Relaxed structures from a DFT study of these cases:
- butanethiol adsorbed on α-cristobalite SiO2(101) with 4.9 NH2 per nm²
- the reaction NH2* + BuSH → SBu* + NH3 (BuSH = butanethiol) on α-cristobalite SiO2(101) with 4.9 NH2 per nm²
- the reaction BuSH → SBu* + H* (by S-H scission, opening one of the surface's Si-O bonds; BuSH = butanethiol) on α-cristobalite SiO2(101) with 4.9 NH2 per nm²

They can include metastable forms and reference structures, such as a clean host or a free molecule. Learned potentials proposed many of the starting structures, and made any amorphous part.

A slab (H24N8O56Si32), relaxed in r2SCAN+rVV10 with the first 40 atoms held:
120
Lattice="12.8567 0 0 -2.0524 12.6918 0 0 0 30" pbc="T T F"
H 7.08 2.814 6
H 3.353 5.987 6
H -0.375 9.16 6
H 8.755 12.333 6
H 1.73 0.184 6.474
H 10.859 3.357 6.474
H 7.132 6.53 6.474
H 3.405 9.703 6.474
O 5.86 1.102 7.332
O 2.133 4.275 7.332
O 11.262 7.448 7.332
O 7.535 10.621 7.332
Si 6.589 2.542 7.355
Si 2.862 5.715 7.355
Si -0.866 8.888 7.355
Si 8.264 12.061 7.355
Si 2.254 0.294 7.843
O 9.266 0.518 7.774
Si 11.383 3.467 7.843
O 5.539 3.691 7.774
Si 7.656 6.64 7.843
O 1.812 6.864 7.774
Si 3.929 9.813 7.843
O 10.942 10.037 7.774
O 0 2.816 7.898
O 9.129 5.989 7.898
O 5.402 9.162 7.898
O 1.675 12.335 7.898
Si 5.232 0.017 8.345
O 2.383 1.84 8.29
Si 1.505 3.19 8.345
O 11.512 5.013 8.29
Si 10.634 6.363 8.345
O 7.785 8.186 8.29
Si 6.907 9.536 8.345
O 4.058 11.358 8.29
O 7.806 2.577 8.414
O 4.078 5.75 8.414
O 0.351 8.923 8.414
O 9.48 12.096 8.414
Si 5.376 4.895 8.845
Si 10.776 11.236 8.844
Si 9.106 1.719 8.854
O 10.409 2.674 8.865
O 6.681 5.847 8.865
Si 1.648 8.066 8.851
O 2.953 9.02 8.865
O -0.774 12.188 8.866
O 5.255 0.644 9.835
O 1.545 3.81 9.837
O 10.672 6.999 9.823
O 6.947 10.17 9.826
O 5.163 4.327 10.339
O 1.447 7.499 10.348
O 10.544 10.635 10.323
O 8.926 1.153 10.359
Si 4.662 0.391 11.309
O 0.197 2.148 11.337
Si 0.932 3.588 11.312
O 9.282 5.372 11.338
Si 10.069 6.786 11.299
O 5.547 8.539 11.329
Si 6.344 9.945 11.3
O 1.828 11.669 11.326
O 9.053 7.995 11.627
O 5.333 11.159 11.637
O 3.644 1.582 11.702
O -0.08 4.791 11.651
Si 5.739 4.514 11.837
Si -1.714 10.817 11.811
Si 9.467 1.343 11.874
Si 2.01 7.648 11.857
O -0.248 10.148 11.899
O 7.205 3.856 11.953
O 3.488 7.01 11.968
O 10.938 0.703 12.053
O -1.564 12.381 12.186
O 9.565 2.897 12.301
O 5.864 6.065 12.275
O 2.131 9.203 12.308
O 5.847 0.418 12.407
Si 12.482 1.053 12.386
O 2.124 3.618 12.419
Si 8.717 4.274 12.384
O 11.266 6.821 12.381
Si 5.002 7.434 12.378
O 7.53 9.963 12.396
Si 1.252 10.559 12.357
Si 3.442 2.759 12.792
O 4.729 3.741 12.838
Si -0.308 5.923 12.808
Si 8.849 9.108 12.796
Si 5.124 12.268 12.803
O 8.464 0.556 12.876
O 1.018 6.862 12.858
O 10.154 10.072 12.856
N 8.89 4.931 13.947
N 5.202 8.083 13.945
N 1.374 11.212 13.939
N -0.224 1.66 13.974
H 8.684 5.918 14.072
H 4.994 9.069 14.072
H 0.883 12.09 14.076
H 0.72 1.662 14.346
N 3.164 2.029 14.325
N -0.643 5.288 14.345
N 8.601 8.377 14.308
N 4.875 11.531 14.318
H 11.228 5.061 14.454
H 3.928 1.445 14.646
H -0.099 4.484 14.629
H 7.648 8.31 14.64
H 3.916 11.458 14.634
H 11.989 1.304 14.665
H 8.552 4.401 14.736
H 4.844 7.552 14.726
H 1.126 10.583 14.691
H 9.277 8.457 15.048
H 2.934 2.674 15.071
H 5.516 11.698 15.076

A slab (C4H31N7O56SSi32), relaxed in r2SCAN+rVV10 with the first 40 atoms held:
131
Lattice="12.8567 0 0 -2.0524 12.6918 0 0 0 30" pbc="T T F"
H 7.08 2.814 6
H 3.353 5.987 6
H -0.375 9.16 6
H 8.755 12.333 6
H 1.73 0.184 6.474
H 10.859 3.357 6.474
H 7.132 6.53 6.474
H 3.405 9.703 6.474
O 5.86 1.102 7.332
O 2.133 4.275 7.332
O 11.262 7.448 7.332
O 7.535 10.621 7.332
Si 6.589 2.542 7.355
Si 2.862 5.715 7.355
Si -0.866 8.888 7.355
Si 8.264 12.061 7.355
Si 2.254 0.294 7.843
O 9.266 0.518 7.774
Si 11.383 3.467 7.843
O 5.539 3.691 7.774
Si 7.656 6.64 7.843
O 1.812 6.864 7.774
Si 3.929 9.813 7.843
O 10.942 10.037 7.774
O 0 2.816 7.898
O 9.129 5.989 7.898
O 5.402 9.162 7.898
O 1.675 12.335 7.898
Si 5.232 0.017 8.345
O 2.383 1.84 8.29
Si 1.505 3.19 8.345
O 11.512 5.013 8.29
Si 10.634 6.363 8.345
O 7.785 8.186 8.29
Si 6.907 9.536 8.345
O 4.058 11.358 8.29
O 7.806 2.577 8.414
O 4.078 5.75 8.414
O 0.351 8.923 8.414
O 9.48 12.096 8.414
Si 5.376 4.894 8.847
Si 1.652 8.069 8.845
Si 10.776 11.236 8.847
Si 9.103 1.72 8.854
O 10.41 2.67 8.865
O 6.681 5.846 8.865
O 2.954 9.023 8.865
O -0.774 12.189 8.866
O 5.267 0.644 9.833
O 1.527 3.806 9.841
O 10.675 6.989 9.832
O 6.947 10.171 9.823
O 5.157 4.328 10.341
O 1.469 7.497 10.344
O 10.558 10.635 10.329
O 8.896 1.162 10.356
Si 4.702 0.356 11.311
O 0.242 2.049 11.308
Si 0.957 3.492 11.317
O 9.334 5.253 11.26
Si 10.076 6.688 11.3
O 5.593 8.476 11.303
Si 6.372 9.896 11.3
O 1.878 11.626 11.304
O 3.669 1.521 11.733
O -0.106 4.646 11.731
O 9.041 7.858 11.699
O 5.34 11.075 11.681
Si 5.76 4.473 11.835
Si 2.047 7.645 11.844
Si -1.687 10.762 11.819
O 10.964 0.654 11.926
Si 9.49 1.299 11.856
O 7.232 3.83 11.901
O -0.21 10.111 11.875
O 3.515 6.996 11.979
O 9.609 2.842 12.336
O 5.877 6.016 12.311
O 2.156 9.183 12.336
Si 1.28 10.546 12.35
O -1.544 12.31 12.257
O 5.898 0.38 12.394
Si 12.485 0.974 12.374
O 2.161 3.563 12.398
Si 8.738 4.213 12.369
O 11.289 6.707 12.382
Si 5.041 7.401 12.382
O 7.584 9.909 12.364
Si 3.471 2.709 12.812
O 4.769 3.676 12.835
Si -0.253 5.861 12.787
O 1.025 6.848 12.817
Si 8.874 9.033 12.812
O 10.204 9.961 12.839
Si 5.16 12.221 12.817
O 8.515 0.487 12.863
N 8.79 4.847 13.941
N 5.27 8.079 13.928
N 1.391 11.229 13.916
N 12.547 1.479 13.991
H 0.974 12.148 14.028
H 8.549 5.824 14.07
H 5.068 9.065 14.069
H 11.997 2.274 14.282
N 4.912 11.516 14.35
H 0.608 1.524 14.414
N 3.166 2.029 14.358
N 8.621 8.37 14.357
H 9.618 4.646 14.486
H 2.449 5.103 14.578
H 7.652 8.276 14.637
H 3.947 11.439 14.645
S -0.436 5.002 14.725
H 5.017 7.541 14.743
H 1.103 10.644 14.688
H 3.97 1.62 14.818
H 2.854 6.764 14.894
H 2.711 2.655 15.011
H 9.206 8.661 15.123
H 5.513 11.784 15.113
H 4.84 5.227 15.222
H 0.371 7.22 15.259
C 2.743 5.789 15.378
C 0.278 6.293 15.827
C 4.068 5.35 15.986
C 1.623 5.874 16.406
H 3.97 4.387 16.495
H -0.457 6.448 16.616
H 4.427 6.068 16.729
H 1.509 4.91 16.915
H 1.893 6.602 17.182

A slab (C4H31N7O56SSi32), relaxed in r2SCAN+rVV10 with the first 40 atoms held:
131
Lattice="12.8567 0 0 -2.0524 12.6918 0 0 0 30" pbc="T T F"
H 7.08 2.814 6
H 3.353 5.987 6
H -0.375 9.16 6
H 8.755 12.333 6
H 1.73 0.184 6.474
H 10.859 3.357 6.474
H 7.132 6.53 6.474
H 3.405 9.703 6.474
O 5.86 1.102 7.332
O 2.133 4.275 7.332
O 11.262 7.448 7.332
O 7.535 10.621 7.332
Si 6.589 2.542 7.355
Si 2.862 5.715 7.355
Si -0.866 8.888 7.355
Si 8.264 12.061 7.355
Si 2.254 0.294 7.843
O 9.266 0.518 7.774
Si 11.383 3.467 7.843
O 5.539 3.691 7.774
Si 7.656 6.64 7.843
O 1.812 6.864 7.774
Si 3.929 9.813 7.843
O 10.942 10.037 7.774
O 0 2.816 7.898
O 9.129 5.989 7.898
O 5.402 9.162 7.898
O 1.675 12.335 7.898
Si 5.232 0.017 8.345
O 2.383 1.84 8.29
Si 1.505 3.19 8.345
O 11.512 5.013 8.29
Si 10.634 6.363 8.345
O 7.785 8.186 8.29
Si 6.907 9.536 8.345
O 4.058 11.358 8.29
O 7.806 2.577 8.414
O 4.078 5.75 8.414
O 0.351 8.923 8.414
O 9.48 12.096 8.414
Si 5.376 4.893 8.847
Si 1.651 8.068 8.845
Si 10.776 11.237 8.848
Si 9.103 1.719 8.853
O 10.41 2.671 8.865
O 6.681 5.846 8.866
O 2.954 9.022 8.865
O -0.773 12.188 8.866
O 5.269 0.643 9.833
O 1.535 3.808 9.841
O 10.663 6.994 9.832
O 6.95 10.172 9.822
O 5.16 4.32 10.338
O 1.464 7.495 10.342
O 10.56 10.643 10.334
O 8.899 1.15 10.351
Si 4.72 0.338 11.315
O 0.278 2.023 11.288
Si 0.983 3.471 11.318
O 9.374 5.234 11.274
Si 10.092 6.679 11.309
O 5.641 8.457 11.318
Si 6.396 9.889 11.305
O 1.919 11.596 11.302
O 9.044 7.827 11.743
O 5.349 11.051 11.699
Si 9.508 1.28 11.846
O 3.674 1.484 11.756
Si 5.774 4.453 11.828
O -0.086 4.605 11.762
Si 2.061 7.622 11.837
Si -1.669 10.761 11.819
O 10.986 0.641 11.899
O 7.252 3.818 11.876
O 3.538 6.987 11.934
O -0.192 10.11 11.853
O 9.628 2.821 12.324
O 5.893 5.994 12.31
O 2.16 9.155 12.35
Si 1.298 10.526 12.346
O -1.531 12.302 12.282
O 5.925 0.374 12.388
Si 12.5 0.971 12.364
O 2.187 3.544 12.399
Si 8.753 4.188 12.364
O 11.329 6.719 12.363
Si 5.055 7.379 12.373
O 7.622 9.921 12.352
Si 3.491 2.687 12.821
O 4.797 3.644 12.829
Si -0.24 5.84 12.788
O 1.064 6.796 12.81
Si 8.896 9.034 12.823
O 10.238 9.945 12.845
Si 5.179 12.209 12.823
O 8.544 0.462 12.859
N 5.249 8.038 13.934
N 1.391 11.215 13.91
N 12.536 1.516 13.969
N 8.782 4.791 13.95
H 0.962 12.129 14.017
H 8.447 5.734 14.107
H 5.052 9.024 14.074
H 11.958 2.299 14.242
H 0.582 1.567 14.421
N 3.181 2.023 14.372
H 9.66 4.67 14.441
N 8.656 8.408 14.39
N 4.929 11.52 14.362
H 7.684 8.225 14.62
S -0.531 5.057 14.741
H 4.927 7.501 14.726
H 1.105 10.629 14.683
H 3.964 11.443 14.658
H 3.973 1.573 14.815
H 11.21 7.192 14.912
H 2.774 2.67 15.035
H 5.528 11.798 15.123
H 0.863 7.621 15.199
H 9.108 8.89 15.152
C -1.001 6.625 15.586
H -0.718 9.383 15.882
C 0.195 7.443 16.046
H 11.244 6.318 16.437
H 1.753 9.67 16.506
C -0.225 8.778 16.653
H 0.768 6.864 16.778
C 0.958 9.535 17.244
H -0.977 8.611 17.433
H 0.668 10.521 17.61
H 1.392 8.982 18.08

A slab (H24N8O56Si32), relaxed in r2SCAN+rVV10 with the first 40 atoms held:
120
Lattice="12.8567 0 0 -2.0524 12.6918 0 0 0 30" pbc="T T F"
H 7.08 2.814 6
H 3.353 5.987 6
H -0.375 9.16 6
H 8.755 12.333 6
H 1.73 0.184 6.474
H 10.859 3.357 6.474
H 7.132 6.53 6.474
H 3.405 9.703 6.474
O 5.86 1.102 7.332
O 2.133 4.275 7.332
O 11.262 7.448 7.332
O 7.535 10.621 7.332
Si 6.589 2.542 7.355
Si 2.862 5.715 7.355
Si -0.866 8.888 7.355
Si 8.264 12.061 7.355
Si 2.254 0.294 7.843
O 9.266 0.518 7.774
Si 11.383 3.467 7.843
O 5.539 3.691 7.774
Si 7.656 6.64 7.843
O 1.812 6.864 7.774
Si 3.929 9.813 7.843
O 10.942 10.037 7.774
O 0 2.816 7.898
O 9.129 5.989 7.898
O 5.402 9.162 7.898
O 1.675 12.335 7.898
Si 5.232 0.017 8.345
O 2.383 1.84 8.29
Si 1.505 3.19 8.345
O 11.512 5.013 8.29
Si 10.634 6.363 8.345
O 7.785 8.186 8.29
Si 6.907 9.536 8.345
O 4.058 11.358 8.29
O 7.806 2.577 8.414
O 4.078 5.75 8.414
O 0.351 8.923 8.414
O 9.48 12.096 8.414
Si 9.103 1.719 8.852
O 10.408 2.672 8.866
Si 5.375 4.892 8.852
O 6.681 5.846 8.865
Si 1.648 8.065 8.852
O 2.953 9.018 8.865
Si 10.778 11.238 8.852
O -0.774 12.192 8.865
O 5.266 0.654 9.824
O 1.54 3.826 9.825
O 10.669 6.998 9.825
O 6.94 10.172 9.825
O 8.898 1.154 10.352
O 5.17 4.329 10.353
O 1.444 7.5 10.352
O 10.574 10.676 10.353
Si 4.662 0.427 11.296
O 0.157 2.179 11.328
Si 0.935 3.597 11.296
O 9.282 5.356 11.331
Si 10.064 6.772 11.298
O 5.557 8.526 11.329
Si 6.336 9.943 11.298
O 1.831 11.701 11.33
O 3.642 1.63 11.637
O -0.087 4.8 11.636
O 9.046 7.977 11.636
O 5.315 11.145 11.64
Si 9.463 1.327 11.858
Si 5.735 4.5 11.859
Si 2.009 7.672 11.859
Si -1.719 10.848 11.86
O 10.935 0.682 11.982
O 7.209 3.856 11.982
O 3.482 7.029 11.984
O -0.245 10.205 11.983
O 9.573 2.88 12.296
O 5.846 6.053 12.3
O 2.118 9.226 12.298
O -1.61 12.401 12.301
O 5.86 0.45 12.38
Si 12.455 1.09 12.387
O 2.129 3.618 12.385
Si 8.729 4.26 12.386
O 11.261 6.792 12.383
Si 5.002 7.434 12.388
O 7.532 9.964 12.384
Si 1.276 10.607 12.386
Si 3.438 2.753 12.794
Si -0.288 5.924 12.792
Si 8.841 9.1 12.794
Si 5.113 12.272 12.794
O 8.47 0.541 12.872
O 4.743 3.712 12.871
O 1.017 6.884 12.87
O 10.146 10.06 12.871
N -0.195 1.754 13.948
N 8.944 4.914 13.95
N 5.217 8.092 13.949
N 1.493 11.263 13.949
H -0.363 2.751 14.059
H 8.743 5.903 14.078
H 5.03 9.083 14.076
H 1.294 12.253 14.074
N 3.186 2.009 14.308
N -0.538 5.179 14.307
N 8.59 8.357 14.307
N 4.861 11.529 14.309
H 2.216 1.918 14.588
H 11.346 5.081 14.576
H 7.62 8.273 14.59
H 3.885 11.423 14.567
H 12.265 1.254 14.73
H 8.59 4.386 14.734
H 4.859 7.57 14.736
H 1.132 10.739 14.733
H 3.777 2.26 15.083
H 0.037 5.457 15.086
H 9.186 8.604 15.08
H 5.417 11.831 15.093

A slab (C4H34N8O56SSi32), relaxed in r2SCAN+rVV10 with the first 40 atoms held:
135
Lattice="12.8567 0 0 -2.0524 12.6918 0 0 0 30" pbc="T T F"
H 7.08 2.814 6
H 3.353 5.987 6
H -0.375 9.16 6
H 8.755 12.333 6
H 1.73 0.184 6.474
H 10.859 3.357 6.474
H 7.132 6.53 6.474
H 3.405 9.703 6.474
O 5.86 1.102 7.332
O 2.133 4.275 7.332
O 11.262 7.448 7.332
O 7.535 10.621 7.332
Si 6.589 2.542 7.355
Si 2.862 5.715 7.355
Si -0.866 8.888 7.355
Si 8.264 12.061 7.355
Si 2.254 0.295 7.843
O 9.267 0.518 7.774
Si 11.383 3.467 7.843
O 5.539 3.691 7.774
Si 7.656 6.64 7.843
O 1.812 6.864 7.774
Si 3.929 9.813 7.843
O 10.941 10.037 7.774
O 0 2.816 7.898
O 9.129 5.989 7.898
O 5.402 9.162 7.898
O 1.675 12.335 7.898
Si 5.232 0.017 8.345
O 2.383 1.84 8.29
Si 1.505 3.19 8.345
O 11.512 5.013 8.29
Si 10.634 6.363 8.345
O 7.785 8.186 8.29
Si 6.907 9.536 8.345
O 4.058 11.358 8.29
O 7.806 2.577 8.414
O 4.078 5.75 8.414
O 0.351 8.923 8.414
O 9.481 12.096 8.414
Si 10.779 11.238 8.849
Si 9.101 1.72 8.85
O 10.409 2.671 8.867
Si 5.376 4.892 8.852
O 6.682 5.845 8.865
Si 1.649 8.066 8.851
O 2.954 9.019 8.864
O -0.775 12.194 8.865
O 5.264 0.665 9.82
O 1.539 3.811 9.831
O 10.673 6.991 9.828
O 6.945 10.166 9.828
O 8.878 1.161 10.35
O 10.578 10.663 10.344
O 5.174 4.326 10.352
O 1.45 7.504 10.352
Si 4.658 0.427 11.291
Si 0.932 3.602 11.305
O 9.299 5.348 11.345
Si 10.06 6.776 11.3
O 5.544 8.524 11.322
Si 6.335 9.936 11.299
O 1.83 11.699 11.303
O 0.125 2.199 11.355
O 3.636 1.626 11.648
O -0.064 4.826 11.636
O 9.039 7.98 11.621
O 5.316 11.143 11.634
Si -1.716 10.836 11.85
O 10.922 0.669 11.943
Si 9.448 1.319 11.854
Si 5.737 4.502 11.859
Si 2.008 7.689 11.86
O 7.211 3.858 11.986
O 3.474 7.032 12.004
O -0.243 10.194 11.987
O 9.571 2.869 12.31
O 5.842 6.054 12.296
O 2.123 9.242 12.295
O -1.604 12.396 12.272
O 5.854 0.441 12.378
Si 12.436 1.063 12.37
O 2.124 3.616 12.397
Si 8.731 4.256 12.398
O 11.252 6.818 12.394
Si 5.002 7.437 12.392
O 7.523 9.95 12.396
Si 1.277 10.625 12.385
Si 3.439 2.755 12.802
Si -0.299 5.946 12.792
Si 8.837 9.089 12.798
Si 5.105 12.261 12.794
O 8.463 0.532 12.872
O 4.743 3.715 12.87
O 1 6.916 12.869
O 10.144 10.054 12.858
N 5.232 8.095 13.947
N 1.477 11.308 13.934
N -0.247 1.661 13.968
N 8.942 4.909 13.962
H 1.355 12.314 14.014
H 12.135 2.538 14.147
H 8.775 5.907 14.077
H 5.036 9.083 14.088
N 3.194 2.026 14.322
N -0.604 5.294 14.331
N 8.618 8.338 14.306
H -0.733 8.703 14.299
N 4.843 11.512 14.303
H 11.289 5.034 14.515
H 2.227 1.91 14.602
H 7.666 8.276 14.642
H 3.867 11.402 14.56
H 12.389 1.008 14.709
H 8.547 4.406 14.743
H 4.914 7.559 14.741
H 0.978 10.849 14.689
H 0.06 4.668 14.759
H 2.944 6.113 14.84
H 1.992 8.439 14.961
H 9.293 8.487 15.042
H 3.778 2.287 15.099
H 5.405 11.788 15.092
S -0.841 9.122 15.573
C 2.811 5.998 15.919
H 0.138 6.98 15.906
C 1.823 8.356 16.039
H 1.866 5.474 16.071
H 3.607 5.351 16.294
C 0.375 7.969 16.296
H 2.01 9.348 16.462
C 2.814 7.35 16.628
H 3.817 7.789 16.582
H 0.161 7.971 17.369
H 2.605 7.21 17.694

A slab (H24N8O56Si32), relaxed in r2SCAN+rVV10 with the first 40 atoms held:
120
Lattice="12.8567 0 0 -2.0524 12.6918 0 0 0 30" pbc="T T F"
H 7.08 2.814 6
H 3.353 5.987 6
H -0.375 9.16 6
H 8.755 12.333 6
H 1.73 0.184 6.474
H 10.859 3.357 6.474
H 7.132 6.53 6.474
H 3.405 9.703 6.474
O 5.86 1.102 7.332
O 2.133 4.275 7.332
O 11.262 7.448 7.332
O 7.535 10.621 7.332
Si 6.589 2.542 7.355
Si 2.862 5.715 7.355
Si -0.866 8.888 7.355
Si 8.264 12.061 7.355
Si 2.254 0.295 7.843
O 9.267 0.518 7.774
Si 11.383 3.467 7.843
O 5.539 3.691 7.774
Si 7.656 6.64 7.843
O 1.812 6.864 7.774
Si 3.929 9.813 7.843
O 10.941 10.037 7.774
O 0 2.816 7.898
O 9.129 5.989 7.898
O 5.402 9.162 7.898
O 1.675 12.335 7.898
Si 5.232 0.017 8.345
O 2.383 1.84 8.29
Si 1.505 3.19 8.345
O 11.512 5.013 8.29
Si 10.634 6.363 8.345
O 7.785 8.186 8.29
Si 6.907 9.536 8.345
O 4.058 11.358 8.29
O 7.806 2.577 8.414
O 4.078 5.75 8.414
O 0.351 8.923 8.414
O 9.481 12.096 8.414
Si 9.103 1.719 8.852
O 10.408 2.673 8.865
Si 5.376 4.892 8.852
O 6.681 5.846 8.865
Si 1.649 8.065 8.851
O 2.954 9.019 8.865
Si 10.778 11.238 8.852
O -0.774 12.192 8.865
O 5.266 0.654 9.824
O 1.54 3.825 9.824
O 10.668 6.999 9.825
O 6.94 10.173 9.824
O 8.898 1.155 10.352
O 5.172 4.327 10.352
O 1.445 7.5 10.352
O 10.574 10.673 10.352
Si 4.662 0.426 11.297
O 0.154 2.182 11.33
Si 0.935 3.6 11.297
O 9.285 5.352 11.33
Si 10.063 6.77 11.298
O 5.56 8.525 11.329
Si 6.337 9.944 11.297
O 1.83 11.701 11.33
O 3.64 1.629 11.636
O -0.084 4.804 11.635
O 9.042 7.972 11.638
O 5.314 11.145 11.638
Si 9.462 1.326 11.859
Si 5.736 4.499 11.859
Si 2.009 7.673 11.859
Si -1.719 10.847 11.859
O 10.936 0.683 11.983
O 7.209 3.855 11.984
O 3.483 7.03 11.984
O -0.245 10.203 11.985
O 9.572 2.879 12.3
O 5.846 6.052 12.299
O 2.119 9.227 12.298
O -1.609 12.4 12.298
O 5.86 0.449 12.381
Si 12.456 1.089 12.387
O 2.131 3.621 12.383
Si 8.729 4.26 12.388
O 11.26 6.792 12.383
Si 5.003 7.434 12.387
O 7.535 9.968 12.38
Si 1.276 10.607 12.387
Si 3.438 2.753 12.793
Si -0.289 5.926 12.793
Si 8.841 9.099 12.793
Si 5.112 12.271 12.793
O 8.47 0.538 12.871
O 4.743 3.712 12.872
O 1.016 6.886 12.871
O 10.146 10.059 12.871
N -0.188 1.746 13.949
N 8.942 4.92 13.949
N 5.22 8.092 13.949
N 1.493 11.264 13.949
H -0.382 2.737 14.071
H 8.758 5.913 14.071
H 5.032 9.084 14.073
H 1.304 12.256 14.075
N 3.185 2.006 14.306
N -0.543 5.182 14.305
N 8.588 8.353 14.306
N 4.859 11.524 14.306
H 2.21 1.907 14.57
H 11.343 5.096 14.585
H 7.612 8.253 14.566
H 3.883 11.424 14.566
H 12.301 1.227 14.733
H 8.571 4.404 14.734
H 4.858 7.572 14.735
H 1.131 10.743 14.735
H 3.753 2.287 15.089
H 0.051 5.426 15.081
H 9.149 8.645 15.09
H 5.421 11.814 15.09
